Relaxed point defects in MgSiO3 (P21/c)

Each is one defect in a periodic cell, named by the atoms that it adds and removes. Nearby atoms may have rearranged, and its site needn't be the most stable one. Unless it was free, the lattice is the bulk crystal's, which may come from another functional.

One interstitial Li atom (LiMg32O96Si32, charge +1), relaxed in r2SCAN:
161
Lattice="7.0011 0 10.0553 9.3746 8.8098 0.0001 -9.3746 8.8098 -0.0001" pbc="T T T"
O -5.705 11.278 0.107
O 3.667 11.3 0.075
Mg -2.341 4.511 0.22
Mg -2.357 10.142 0.203
Mg 6.995 10.184 0.184
Mg -2.32 13.333 0.24
O 0.81 1.702 0.788
O 0.812 10.504 0.79
O 3.227 5.809 0.888
Si -0.705 7.363 0.884
O 3.218 14.633 0.899
Si -0.724 16.204 0.861
O -6.085 8.788 1.018
O 3.298 8.803 1.001
O 0.976 4.251 1.227
Si -4.575 5.807 1.238
Si 4.804 5.806 1.24
O 0.876 7.386 1.245
O 0.966 13.063 1.245
O 0.856 16.214 1.232
O -1.466 2.995 1.28
O -1.557 8.644 1.298
O 7.8 8.671 1.284
Si -5.392 10.183 1.32
Si 3.973 10.217 1.286
O -1.46 11.795 1.289
O 5.49 4.396 1.521
O 5.477 13.208 1.522
Si 0.114 2.977 1.643
O -3.81 10.211 1.63
O 5.551 10.237 1.624
Si 0.12 11.774 1.636
O -1.402 6.095 1.736
O -1.432 14.93 1.71
Mg 1.724 0.112 2.302
Mg 1.785 5.75 2.34
Mg 1.752 8.901 2.302
Mg 1.784 14.605 2.309
O -4.274 6.89 2.451
O 5.102 6.89 2.452
O 3.084 1.905 2.608
O 3.072 10.725 2.602
Mg -2.923 8.689 2.742
Mg 6.431 8.726 2.729
Mg -2.969 11.858 2.698
Mg 6.397 11.872 2.697
O 0.211 2.714 3.3
O 0.209 11.516 3.31
Si -1.308 5.831 3.393
Si 8.03 5.883 3.362
O 2.629 7.39 3.42
O 2.621 16.205 3.424
O 2.707 4.411 3.515
O 2.644 13.212 3.505
Si -5.17 7.414 3.746
O 0.39 8.959 3.746
O 9.742 8.974 3.75
O 0.243 14.697 3.711
Si 3.389 3.004 3.806
O -2.173 4.561 3.81
O 7.233 4.574 3.802
O 0.273 5.811 3.756
Si 4.208 7.41 3.761
O -2.054 10.218 3.798
O 7.308 10.239 3.793
Si 3.367 11.823 3.798
O -4.483 8.815 4.039
O 4.883 8.825 4.041
O 4.974 2.993 4.136
O 4.943 11.823 4.144
O -1.997 7.112 4.243
O 7.352 7.137 4.242
Si -0.479 10.22 4.162
Si 8.89 10.256 4.156
Mg 0.948 13.091 4.556
Mg 1.149 4.296 4.818
Mg 1.183 7.43 4.848
Mg 10.554 7.475 4.845
O 4.517 6.328 4.971
O 4.51 15.128 4.959
O 2.491 2.489 5.108
O 2.497 11.31 5.147
Mg 5.847 4.519 5.243
Mg -3.563 10.163 5.21
Mg 5.821 10.164 5.209
Mg 5.839 13.321 5.254
O -0.374 10.475 5.822
O 8.981 10.512 5.815
O 2.036 5.815 5.936
Si -1.907 7.369 5.9
Si 7.469 7.383 5.901
O 2.027 14.577 5.948
O 2.098 8.784 6.037
O 11.487 8.797 6.031
O 6.765 3.019 6.3
Si 3.616 5.806 6.273
O -0.326 7.376 6.265
O 9.055 7.395 6.26
O -2.754 8.653 6.314
O 6.623 8.658 6.326
Si 2.822 10.16 6.312
Si 12.172 10.21 6.312
O 6.708 11.811 6.314
O -0.076 12.986 6.262
O 9.153 13.061 6.262
Si 3.62 14.664 6.266
O 4.308 4.4 6.549
O 4.38 1.42 6.647
O 4.202 13.2 6.579
O 4.392 10.207 6.651
Si -1.038 11.761 6.675
Si 8.296 11.786 6.673
Li 2.115 12.677 6.674
O 6.802 6.096 6.755
O 6.766 14.907 6.756
Mg 0.534 8.883 7.318
Mg 9.929 8.938 7.326
Mg 0.594 5.751 7.369
Mg 9.93 5.829 7.37
O 3.92 6.893 7.483
O 3.917 15.732 7.472
O 11.271 10.725 7.615
O 1.948 10.783 7.603
Mg 5.222 3.058 7.722
Mg 5.239 11.845 7.748
Mg 5.271 8.688 7.78
Mg 14.637 8.719 7.767
O 8.428 2.713 8.332
O 8.395 11.516 8.33
Si 6.884 5.835 8.418
O 1.438 7.398 8.446
O 10.814 7.399 8.44
Si 6.875 14.655 8.415
O 1.51 4.412 8.543
O 1.563 13.176 8.502
O 6.14 1.431 8.815
O 6.033 4.557 8.829
O 8.471 5.809 8.774
Si 3.019 7.411 8.785
Si 12.394 7.426 8.79
O -0.802 8.972 8.776
O 8.571 8.962 8.775
O 6.134 10.217 8.829
Si 11.571 11.815 8.824
O 6.013 13.378 8.825
O 8.454 14.633 8.785
Si 2.231 11.773 8.915
O 3.699 8.827 9.062
O 13.078 8.831 9.071
Si 7.716 1.439 9.191
O 3.777 2.995 9.158
Si 7.717 10.24 9.186
O 3.808 11.782 9.204
O 6.201 7.107 9.277
O 6.186 15.936 9.262
Mg 9.33 4.293 9.836
Mg 9.334 13.109 9.84
Mg -0.001 7.458 9.879
Mg 9.378 7.46 9.89
O 3.326 6.328 9.994
O 12.695 6.327 9.984

One interstitial Al atom (AlMg16O48Si16, charge +3), loosely relaxed in r2SCAN:
81
Lattice="8.1878 0 5.0277 1.1867 8.8098 -5.0276 -1.1867 8.8098 5.0276" pbc="T T T"
Mg 2.91 8.929 -2.774
O 1.386 11.479 -1.796
O 3.822 7.448 -1.66
O 1.426 5.857 -1.335
Si 5.409 7.398 -1.325
O 1.555 8.947 -1.264
O 6.097 8.806 -1.062
Si 0.665 10.23 -0.976
Mg 2.257 4.36 -0.274
Mg 2.382 7.399 -0.264
Mg 2.334 13.082 -0.269
O 5.688 6.333 -0.097
O 3.611 11.249 0.031
Mg 6.988 10.118 0.137
O 0.887 1.682 0.697
Si 8.658 7.375 0.814
O 0.725 10.478 0.767
O 3.187 5.87 0.878
O 3.231 14.585 0.885
O 0.778 7.394 1.145
O 0.954 4.24 1.191
Si 4.778 5.787 1.176
O 2.927 8.919 1.2
O 7.914 11.722 1.214
O 1.001 13.068 1.176
Si 4.81 14.537 1.237
O 0.877 16.233 1.17
O 7.806 8.643 1.255
Si 3.887 10.254 1.298
O 5.431 4.363 1.447
O 5.454 13.111 1.509
Si 0.12 2.938 1.569
O 7.975 6.077 1.647
O 5.461 10.096 1.563
Si 0.085 11.862 1.615
Al 1.213 8.987 1.737
Mg 1.794 5.702 2.319
Mg 1.78 14.585 2.305
O 5.105 6.866 2.406
O 5.11 15.66 2.405
O 3.055 1.885 2.582
O 3.12 10.877 2.631
Mg 6.39 3.059 2.656
Mg 6.4 8.658 2.662
Mg 6.428 11.836 2.669
Si 8.035 5.826 3.306
O 0.225 11.632 3.27
Si 8.069 14.625 3.34
O 2.712 4.389 3.493
O 2.638 7.346 3.476
O 0.661 9.165 3.463
O 2.704 13.337 3.583
O 7.409 1.34 3.723
O 7.205 4.543 3.746
O 0.284 5.819 3.688
Si 4.242 7.248 3.744
O 7.271 10.184 3.739
Si 3.378 2.979 3.797
Si 3.469 11.984 3.828
O 7.247 13.342 3.774
O 4.725 8.777 4.046
Mg 2.743 9.344 3.971
O 4.959 2.937 4.105
Si -0.412 10.316 4.072
O 5.03 11.844 4.133
O 7.296 7.095 4.152
O 7.41 15.933 4.174
Mg 1.163 7.272 4.853
O 4.567 6.21 4.955
O 2.586 11.206 5.035
Mg 5.845 4.436 5.212
Mg 5.828 10.19 5.199
Mg 5.887 13.372 5.232
Si 7.352 7.29 5.793
O 2.148 8.861 5.864
O 6.659 8.644 6.268
O 6.712 11.824 6.282
Si 2.836 10.241 6.383
O 6.751 6.046 6.699
O 4.412 10.21 6.656
Mg 5.29 8.658 7.746

One interstitial Al atom (AlMg16O48Si16, charge +1), loosely relaxed in r2SCAN:
81
Lattice="8.1878 0 5.0277 1.1867 8.8098 -5.0276 -1.1867 8.8098 5.0276" pbc="T T T"
Mg 2.916 8.928 -2.883
O 1.394 11.459 -1.93
O 3.81 7.464 -1.636
O 1.512 8.875 -1.509
O 1.422 5.925 -1.301
Si 5.397 7.409 -1.327
Si 0.655 10.181 -1.185
O 6.104 8.818 -1.109
Mg 2.25 4.432 -0.235
Mg 2.329 7.525 -0.224
Mg 2.234 12.96 -0.238
O 5.697 6.397 -0.063
O 3.599 11.231 0.004
Mg 7.005 10.127 0.108
O 0.78 10.474 0.393
O 0.887 1.657 0.689
Si 8.669 7.367 0.8
O 3.191 5.915 0.907
O 3.207 14.547 0.897
O 7.912 11.749 1.147
O 0.934 4.305 1.204
Si 4.788 5.796 1.175
O 0.747 7.532 1.196
O 7.777 8.615 1.207
Si 4.783 14.51 1.245
O 0.882 16.173 1.151
O 2.8 8.99 1.283
Si 3.832 10.259 1.297
O 1.049 12.876 1.343
O 5.444 4.368 1.429
Si 0.142 2.943 1.465
O 5.416 10.053 1.492
O 5.443 13.087 1.501
O 7.994 6.073 1.648
Al 0.933 9.282 1.785
Si 0.152 11.599 1.848
Mg 1.752 14.513 2.326
Mg 1.793 5.737 2.356
O 5.129 6.844 2.435
O 5.088 15.611 2.427
O 3.088 1.883 2.557
Mg 6.352 8.644 2.603
O 3.185 10.948 2.647
Mg 6.439 11.832 2.648
Mg 6.448 3.046 2.673
Si 8.045 5.846 3.314
Si 8.075 14.618 3.329
O 2.676 4.373 3.506
O 2.671 7.27 3.517
O 7.234 10.159 3.571
O 0.107 11.931 3.631
O 7.421 1.347 3.745
O 7.134 4.614 3.732
O 0.274 5.777 3.719
O 0.692 9.017 3.7
O 2.759 13.37 3.678
Si 3.366 2.972 3.781
Si 4.26 7.233 3.772
O 7.248 13.339 3.754
Mg 2.712 9.312 3.906
Si 3.509 11.997 3.878
O 4.726 8.771 4.035
Si -0.34 10.358 3.971
O 4.949 2.948 4.086
O 7.304 7.12 4.158
O 5.079 11.859 4.159
O 7.406 15.919 4.159
Mg 1.161 7.264 4.838
O 4.578 6.2 4.989
O 2.641 11.157 5.038
Mg 5.824 4.449 5.197
Mg 5.912 10.226 5.196
Mg 5.994 13.313 5.306
Si 7.367 7.315 5.797
O 2.234 8.809 5.903
O 6.607 8.639 6.243
O 6.77 11.796 6.345
Si 2.891 10.208 6.383
O 6.77 6.058 6.695
O 4.463 10.221 6.659
Mg 5.328 8.691 7.762

One interstitial Al atom (AlMg16O48Si16, charge +2, atomic moments summing to 0.5 μB), loosely relaxed in r2SCAN:
81
Lattice="8.1878 0 5.0277 1.1867 8.8098 -5.0276 -1.1867 8.8098 5.0276" pbc="T T T"
Mg 2.928 8.92 -2.829
O 1.383 11.49 -1.872
O 3.818 7.451 -1.645
O 1.534 8.908 -1.424
O 1.426 5.892 -1.315
Si 5.406 7.4 -1.323
O 6.101 8.812 -1.094
Si 0.654 10.203 -1.135
Mg 2.252 4.392 -0.262
Mg 2.355 7.47 -0.239
Mg 2.279 13.019 -0.25
O 5.7 6.37 -0.073
O 3.6 11.239 0.007
Mg 6.98 10.121 0.122
O 0.766 10.495 0.484
O 0.874 1.665 0.746
Si 8.662 7.369 0.807
O 3.191 5.894 0.891
O 3.215 14.563 0.891
O 0.938 4.287 1.185
Si 4.786 5.788 1.175
O 0.768 7.476 1.175
O 7.785 8.625 1.224
O 7.905 11.746 1.174
Si 4.792 14.521 1.242
O 0.879 16.204 1.155
O 2.827 8.974 1.255
Si 3.844 10.263 1.293
O 1.034 12.95 1.287
O 5.446 4.362 1.436
Si 0.119 2.965 1.523
O 5.423 10.064 1.515
O 5.443 13.095 1.502
O 7.988 6.072 1.648
Al 1.027 9.174 1.74
Si 0.154 11.678 1.736
Mg 1.796 5.732 2.337
Mg 1.767 14.544 2.321
O 5.114 6.849 2.425
O 5.1 15.63 2.417
O 3.08 1.879 2.564
Mg 6.362 8.645 2.618
O 3.16 10.934 2.638
Mg 6.426 3.046 2.666
Mg 6.429 11.837 2.656
Si 8.043 5.834 3.31
Si 8.071 14.623 3.336
O 2.689 4.38 3.493
O 2.652 7.306 3.502
O 0.171 11.778 3.509
O 0.654 9.111 3.603
O 7.243 10.164 3.617
O 2.744 13.361 3.646
O 7.17 4.577 3.739
O 0.278 5.799 3.705
O 7.415 1.341 3.756
Si 3.369 2.975 3.781
Si 4.247 7.238 3.762
O 7.249 13.34 3.764
Mg 2.718 9.334 3.918
Si 3.501 11.996 3.862
O 4.722 8.772 4.04
O 4.951 2.942 4.09
Si -0.395 10.337 4.104
O 7.301 7.106 4.156
O 5.067 11.85 4.155
O 7.407 15.928 4.165
Mg 1.164 7.269 4.845
O 4.571 6.203 4.975
O 2.629 11.175 5.038
Mg 5.825 4.446 5.195
Mg 5.878 10.203 5.189
Mg 5.965 13.329 5.289
Si 7.367 7.301 5.795
O 2.195 8.831 5.876
O 6.665 8.654 6.263
O 6.763 11.783 6.333
Si 2.876 10.216 6.38
O 6.758 6.058 6.699
O 4.45 10.205 6.658
Mg 5.319 8.672 7.758

One interstitial Zn atom (Mg16O48Si16Zn, charge +2), loosely relaxed in r2SCAN:
81
Lattice="8.1878 0 5.0277 1.1867 8.8098 -5.0276 -1.1867 8.8098 5.0276" pbc="T T T"
Zn 2.365 8.994 -3.239
O 1.39 11.594 -1.764
O 3.787 7.355 -1.545
O 1.755 9.1 -1.353
O 1.417 5.823 -1.335
Si 5.386 7.28 -1.286
Mg 3.821 9.35 -1.075
O 5.866 8.806 -0.986
Si 0.728 10.309 -0.917
Mg 2.286 4.287 -0.256
Mg 2.231 13.195 -0.28
Mg 2.277 7.308 -0.195
O 5.715 6.241 -0.074
O 3.745 11.207 0
Mg 6.996 10.196 0.172
O 0.725 1.798 0.694
O 0.826 10.516 0.736
Si 8.537 7.287 0.772
O 3.189 5.808 0.88
O 3.324 8.867 0.871
O 3.166 14.672 0.87
O 0.757 16.059 1.114
O 0.944 4.322 1.206
Si 4.767 5.763 1.232
O 0.831 7.44 1.183
O 7.821 8.64 1.236
O 0.923 13.069 1.176
Si 4.75 14.616 1.182
O 7.868 11.844 1.267
Si 4.006 10.254 1.356
O 5.416 4.34 1.512
O 5.414 13.198 1.459
Si 0.067 3.068 1.607
O 5.582 10.233 1.634
Si 0.079 11.784 1.575
O 7.869 6.059 1.676
Mg 1.746 5.809 2.313
Mg 1.687 8.954 2.252
Mg 1.737 14.557 2.296
O 5.071 6.879 2.408
O 5.071 15.694 2.411
O 3.1 2.045 2.612
O 3.04 10.732 2.579
Mg 6.382 3.039 2.66
Mg 6.457 8.676 2.722
Mg 6.374 11.888 2.668
O 0.162 11.526 3.227
Si 8.019 5.828 3.338
Si 8.006 14.661 3.311
O 2.597 7.46 3.367
O 2.665 13.233 3.483
O 2.673 4.518 3.562
O 7.239 1.394 3.732
O 0.211 5.875 3.683
Si 4.181 7.425 3.707
O 0.326 8.984 3.734
O 7.357 10.186 3.742
Si 3.434 3.16 3.802
O 7.195 4.547 3.776
Si 3.345 11.832 3.793
O 7.179 13.375 3.757
O 4.874 8.832 3.968
O 4.992 3.044 4.133
Si -0.549 10.272 4.059
O 4.927 11.791 4.101
O 7.25 15.924 4.145
O 7.363 7.134 4.181
Mg 1.16 7.458 4.799
O 4.468 6.353 4.93
O 2.413 11.303 5.068
Mg 5.851 4.566 5.238
Mg 5.769 10.153 5.164
Mg 5.81 13.287 5.22
Si 7.43 7.391 5.847
O 1.876 8.874 6.119
O 6.687 11.764 6.242
O 6.575 8.661 6.272
Si 2.697 10.246 6.297
O 4.281 10.168 6.598
O 6.742 6.099 6.679
Mg 5.183 8.691 7.693

One interstitial Zn atom (Mg16O48Si16Zn), loosely relaxed in r2SCAN:
81
Lattice="8.1878 0 5.0277 1.1867 8.8098 -5.0276 -1.1867 8.8098 5.0276" pbc="T T T"
Mg 2.915 8.93 -2.696
O 1.38 11.509 -1.772
O 3.857 7.422 -1.621
O 1.467 5.85 -1.28
Si 5.437 7.254 -1.254
O 1.539 8.958 -1.288
O 6.215 8.662 -1.163
Si 0.681 10.25 -0.911
Mg 2.319 4.36 -0.233
Mg 2.384 7.459 -0.18
Mg 2.324 13.109 -0.209
O 5.698 6.399 0.116
Mg 6.959 10.114 0.127
O 3.635 11.289 0.071
O 0.813 1.73 0.748
O 0.786 10.543 0.734
O 3.203 5.819 0.921
Si 8.668 7.362 0.903
O 3.22 14.611 0.859
O 3.246 8.809 0.997
O 0.931 4.276 1.208
O 0.873 7.379 1.244
O 7.892 11.774 1.234
O 0.932 13.093 1.209
Si 4.836 14.569 1.213
Si 4.77 5.799 1.314
O 7.801 8.648 1.256
Si 3.943 10.207 1.278
O 0.877 16.221 1.254
O 5.437 13.058 1.367
O 5.444 4.374 1.542
Si 0.093 2.981 1.606
O 5.53 10.165 1.574
Si 0.089 11.801 1.594
O 7.976 6.103 1.751
Mg 1.763 5.753 2.339
Mg 1.737 8.886 2.312
Mg 1.794 14.598 2.3
O 5.099 6.907 2.471
O 2.995 1.971 2.599
O 3.062 10.736 2.594
Mg 6.372 11.858 2.635
Mg 6.403 3.039 2.66
Mg 6.407 8.663 2.7
O 5.026 14.986 2.824
O 0.213 11.52 3.246
Si 8.07 5.827 3.401
O 2.631 7.377 3.437
Si 8.065 14.606 3.391
O 2.663 4.408 3.499
O 2.678 13.287 3.454
O 0.269 5.802 3.744
O 0.321 8.952 3.712
O 7.289 10.212 3.743
Si 3.356 11.89 3.74
O 7.324 1.446 3.776
Si 3.359 3.027 3.827
O 7.249 4.517 3.778
Si 4.219 7.301 3.819
O 7.228 13.317 3.783
O 4.949 2.899 4.067
O 4.902 8.76 4.066
Si -0.463 10.279 4.132
O 4.928 11.823 4.099
O 7.368 7.088 4.26
O 7.402 15.882 4.275
O 4.58 5.976 4.759
Mg 1.158 7.429 4.83
O 2.392 11.482 5.06
Mg 5.817 4.417 5.157
Mg 5.82 10.203 5.17
Mg 5.788 13.359 5.189
Si 7.484 7.383 5.902
O 1.952 9.024 5.914
Zn 3.825 8.216 6.121
O 6.692 8.718 6.299
Si 2.649 10.439 6.274
O 6.691 11.812 6.264
O 4.252 10.301 6.522
O 6.751 6.163 6.794
Mg 5.592 8.575 7.948

One interstitial Zn atom (Mg16O48Si16Zn, charge -2), loosely relaxed in r2SCAN:
81
Lattice="8.1878 0 5.0277 1.1867 8.8098 -5.0276 -1.1867 8.8098 5.0276" pbc="T T T"
Mg 2.885 8.991 -2.765
O 1.381 11.576 -1.699
O 3.811 7.428 -1.596
Si 5.398 7.377 -1.303
O 1.589 9.038 -1.275
O 1.463 5.823 -1.242
O 6.167 8.754 -1.136
Si 0.69 10.293 -0.88
Mg 2.408 4.316 -0.259
Mg 2.275 13.083 -0.26
Mg 2.345 7.489 -0.184
O 5.696 6.361 -0.032
O 3.647 11.225 -0.001
Mg 7.015 9.993 0.118
O 0.736 1.718 0.787
O 0.814 10.567 0.775
O 3.231 5.864 0.888
O 3.177 14.587 0.865
Si 8.644 7.293 1.039
O 3.283 8.778 1.014
Si 4.798 5.818 1.247
O 0.892 7.543 1.234
Si 3.964 10.186 1.241
O 7.789 11.431 1.222
O 0.956 13.085 1.237
Si 4.758 14.554 1.195
O 1.354 4.048 1.304
O 7.777 8.594 1.314
O 0.873 16.212 1.335
O 5.432 13.121 1.416
O 5.448 4.381 1.475
O 5.53 10.169 1.567
Si 0.091 11.808 1.639
Si -0.029 3.096 1.656
O 7.968 6.035 1.867
Mg 1.712 8.958 2.307
Mg 1.751 14.6 2.338
Mg 1.878 5.777 2.385
O 3.055 1.899 2.505
O 5.07 6.864 2.482
O 3.074 10.767 2.522
O 5.019 15.529 2.465
Mg 6.392 2.994 2.62
Mg 6.459 8.747 2.745
Mg 6.424 11.85 2.654
O 0.193 11.534 3.293
O 2.606 7.405 3.431
Si 8.038 14.66 3.412
O 2.727 13.238 3.481
O 2.758 4.415 3.566
Si 7.992 5.915 3.601
O 7.327 1.368 3.705
Si 3.35 2.948 3.734
O 7.102 4.536 3.725
O 7.31 10.31 3.75
Si 3.402 11.82 3.746
O 0.282 5.839 3.752
Si 4.187 7.435 3.762
O 0.388 8.995 3.785
O 7.17 13.351 3.771
O 4.929 2.848 4.026
O 7.398 7.455 3.976
O 4.823 8.872 3.988
O 4.972 11.83 4.082
Si -0.498 10.262 4.183
O 7.343 15.734 4.504
Mg 1.129 7.444 4.854
O 4.479 6.367 4.984
O 2.514 11.251 5.025
Mg 5.802 10.243 5.121
Mg 5.735 4.224 5.153
Mg 5.895 13.416 5.274
Si 7.481 7.44 5.762
Zn 7.793 5.195 5.991
O 2.105 8.768 6.003
O 6.754 8.871 6.052
Si 2.798 10.176 6.25
O 6.709 11.84 6.275
O 4.376 10.198 6.575
O 6.521 6.866 7.187
Mg 5.447 8.598 7.601

One interstitial Zn atom (Mg16O48Si16Zn, charge -1, atomic moments summing to 0.5 μB), loosely relaxed in r2SCAN:
81
Lattice="8.1878 0 5.0277 1.1867 8.8098 -5.0276 -1.1867 8.8098 5.0276" pbc="T T T"
Mg 2.951 8.905 -2.708
O 1.429 11.491 -1.73
O 3.813 7.406 -1.571
Si 5.404 7.39 -1.271
O 1.582 8.984 -1.259
O 1.433 5.796 -1.218
O 6.146 8.781 -1.087
Si 0.694 10.243 -0.86
Mg 2.386 4.279 -0.26
Mg 2.351 7.455 -0.164
Mg 2.277 13.107 -0.239
O 5.68 6.348 -0.02
O 3.658 11.218 0.006
Mg 7.024 10.062 0.131
O 0.802 1.578 0.772
O 0.836 10.562 0.774
O 3.199 5.8 0.908
O 3.174 14.596 0.876
Si 8.66 7.338 1.027
O 3.319 8.767 1.015
O 1.147 4.03 1.228
O 0.883 7.476 1.239
Si 3.995 10.184 1.249
O 7.925 11.631 1.172
O 0.956 13.08 1.247
Si 4.745 14.577 1.228
Si 4.779 5.791 1.251
O 7.821 8.657 1.34
O 0.883 16.202 1.349
O 5.43 13.147 1.418
O 5.449 4.367 1.484
Si 0.111 2.833 1.65
O 5.571 10.208 1.572
Si 0.097 11.798 1.635
O 7.959 6.076 1.842
Mg 1.733 8.94 2.283
Mg 1.749 14.585 2.348
Mg 1.828 5.81 2.392
O 3.046 1.885 2.5
O 5.061 6.839 2.483
O 3.093 10.75 2.529
O 5.019 15.572 2.475
Mg 6.399 2.993 2.62
Mg 6.452 11.908 2.632
Mg 6.476 8.738 2.763
O 0.2 11.509 3.295
O 2.607 7.407 3.427
Si 8.029 14.7 3.397
O 2.701 4.385 3.515
Si 7.998 5.901 3.519
O 2.711 13.229 3.485
O 7.329 1.38 3.726
Si 3.335 2.938 3.729
O 7.109 4.553 3.716
O 0.394 8.951 3.734
O 7.331 10.326 3.719
Si 3.404 11.819 3.744
O 0.274 5.855 3.77
Si 4.185 7.434 3.754
O 7.168 13.384 3.777
O 4.921 2.894 4.026
O 7.384 7.375 4.047
O 4.846 8.857 3.992
Si -0.48 10.21 4.134
O 4.976 11.841 4.075
O 7.339 15.773 4.505
Mg 1.133 7.44 4.856
Mg 5.584 4.465 4.988
O 4.467 6.344 4.973
O 2.505 11.257 5.032
Mg 5.804 10.269 5.103
Mg 5.884 13.415 5.264
Si 7.448 7.464 5.835
Zn 7.693 5.162 6.048
O 2.124 8.754 6
O 6.806 8.942 6.035
Si 2.801 10.169 6.245
O 6.716 11.845 6.278
O 4.379 10.199 6.577
O 6.494 6.998 7.232
Mg 5.411 8.652 7.605

One interstitial Zn atom (Mg16O48Si16Zn, charge +1, atomic moments summing to 0.7 μB), loosely relaxed in r2SCAN:
81
Lattice="8.1878 0 5.0277 1.1867 8.8098 -5.0276 -1.1867 8.8098 5.0276" pbc="T T T"
Mg 2.98 8.925 -2.726
O 1.407 11.481 -1.764
O 3.867 7.393 -1.611
O 1.505 5.796 -1.279
O 1.622 8.933 -1.262
Si 5.44 7.463 -1.244
O 6.093 8.875 -0.942
Si 0.757 10.203 -0.867
Mg 1.996 13.02 -0.503
Mg 2.361 4.248 -0.236
Mg 2.412 7.402 -0.175
O 5.739 6.315 -0.095
O 3.787 10.877 -0.065
Mg 7.045 10.187 0.193
O 0.836 1.695 0.757
O 0.877 10.535 0.774
O 3.269 5.738 0.883
Si 8.699 7.389 0.871
O 3.329 14.769 0.987
O 3.388 8.592 1.083
O 1.001 4.24 1.235
Si 4.852 5.781 1.214
O 0.903 7.365 1.231
O 0.942 13.115 1.207
Si 4.933 14.826 1.248
O 0.908 16.215 1.229
O 7.872 8.678 1.291
Si 4.078 10.001 1.291
O 7.927 11.816 1.256
O 5.545 4.378 1.488
Zn 3.56 12.723 1.457
Si 0.137 2.956 1.601
Si 0.144 11.786 1.632
O 5.528 13.345 1.585
O 8.011 6.114 1.725
O 5.636 10.192 1.66
Mg 1.843 5.734 2.335
Mg 1.774 8.858 2.302
Mg 1.762 14.65 2.324
O 5.155 6.857 2.429
O 3.105 1.919 2.509
O 5.226 15.851 2.474
O 3.151 10.537 2.624
Mg 6.427 3.052 2.684
Mg 6.487 11.836 2.714
Mg 6.539 8.671 2.758
O 0.266 11.523 3.284
Si 8.108 5.837 3.379
O 2.668 7.344 3.425
O 2.761 13.111 3.417
Si 8.064 14.702 3.355
O 2.6 4.302 3.608
O 0.278 5.89 3.703
Si 4.255 7.418 3.702
O 0.404 8.962 3.727
O 7.35 1.442 3.78
Si 3.385 2.916 3.784
O 7.252 4.558 3.784
O 7.368 10.199 3.808
Si 3.437 11.686 3.81
O 7.287 13.376 3.795
O 4.94 8.817 4.004
O 4.965 3.027 4.128
Si -0.441 10.247 4.13
O 5.018 11.767 4.114
O 7.425 7.119 4.228
O 7.389 15.95 4.24
Mg 1.214 7.469 4.833
O 4.609 6.364 4.936
O 2.514 11.265 5.09
Mg 5.881 4.527 5.211
Mg 5.864 10.142 5.209
Mg 5.909 13.314 5.243
Si 7.512 7.374 5.889
O 2.158 8.773 6.007
O 6.675 8.659 6.315
Si 2.84 10.177 6.29
O 6.758 11.783 6.29
O 4.414 10.213 6.633
O 6.778 6.111 6.729
Mg 5.305 8.742 7.779

One interstitial Ag atom (AgMg16O48Si16, charge +1), loosely relaxed in r2SCAN:
81
Lattice="8.1878 0 5.0277 1.1867 8.8098 -5.0276 -1.1867 8.8098 5.0276" pbc="T T T"
Mg 2.951 8.967 -2.712
O 1.417 11.543 -1.718
O 3.897 7.461 -1.63
O 1.496 5.865 -1.275
Si 5.472 7.328 -1.281
O 1.588 8.98 -1.28
O 6.296 8.701 -1.144
Si 0.732 10.258 -0.872
Mg 2.303 13.085 -0.258
Mg 2.361 4.36 -0.239
Mg 2.417 7.479 -0.181
O 5.747 6.346 -0.003
O 3.683 11.276 0.066
Mg 7 10.167 0.163
O 0.872 1.74 0.806
O 0.828 10.528 0.784
O 3.202 14.613 0.843
O 3.244 5.835 0.896
Si 8.706 7.367 0.909
O 3.294 8.802 1.017
O 0.983 4.285 1.226
Si 4.819 5.794 1.243
O 0.888 7.404 1.248
O 0.97 13.097 1.207
Si 4.754 14.387 1.197
O 7.843 8.659 1.253
Si 3.989 10.206 1.286
O 7.94 11.794 1.282
O 0.912 16.23 1.255
O 5.453 12.99 1.41
O 5.504 4.395 1.522
O 5.576 10.158 1.601
Si 0.142 11.809 1.631
Si 0.144 2.999 1.651
O 8.005 6.112 1.752
Mg 1.805 5.764 2.331
Mg 1.742 8.935 2.291
Mg 1.794 14.609 2.307
O 5.142 6.873 2.443
O 3.052 1.98 2.592
O 3.104 10.747 2.592
O 5.071 15.269 2.563
Mg 6.429 3.082 2.69
Mg 6.486 8.673 2.725
Mg 6.432 11.809 2.682
O 0.28 11.572 3.291
Si 8.1 5.852 3.405
O 2.641 7.399 3.429
O 2.761 13.31 3.439
Si 8.092 14.607 3.376
O 2.723 4.436 3.534
O 0.293 5.812 3.725
Si 4.228 7.329 3.721
O 0.313 8.988 3.71
Si 3.404 11.892 3.746
O 7.381 1.547 3.843
Si 3.403 3.029 3.822
O 7.256 4.566 3.807
O 7.337 10.214 3.787
O 7.224 13.34 3.769
O 4.988 2.959 4.111
O 4.938 8.74 4.06
O 4.977 11.821 4.106
Si -0.404 10.339 4.184
O 7.392 7.124 4.253
O 7.44 15.883 4.274
Mg 1.161 7.471 4.82
O 4.505 6.165 4.916
O 2.429 11.479 5.05
Mg 5.888 4.465 5.229
Mg 5.851 10.237 5.199
Mg 5.864 13.327 5.233
Si 7.505 7.381 5.902
O 2.015 9.009 5.911
Ag 4.111 8.192 6.213
O 6.659 8.682 6.333
Si 2.72 10.429 6.266
O 6.748 11.815 6.303
O 4.318 10.437 6.547
O 6.774 6.128 6.761
Mg 5.763 8.653 8.103
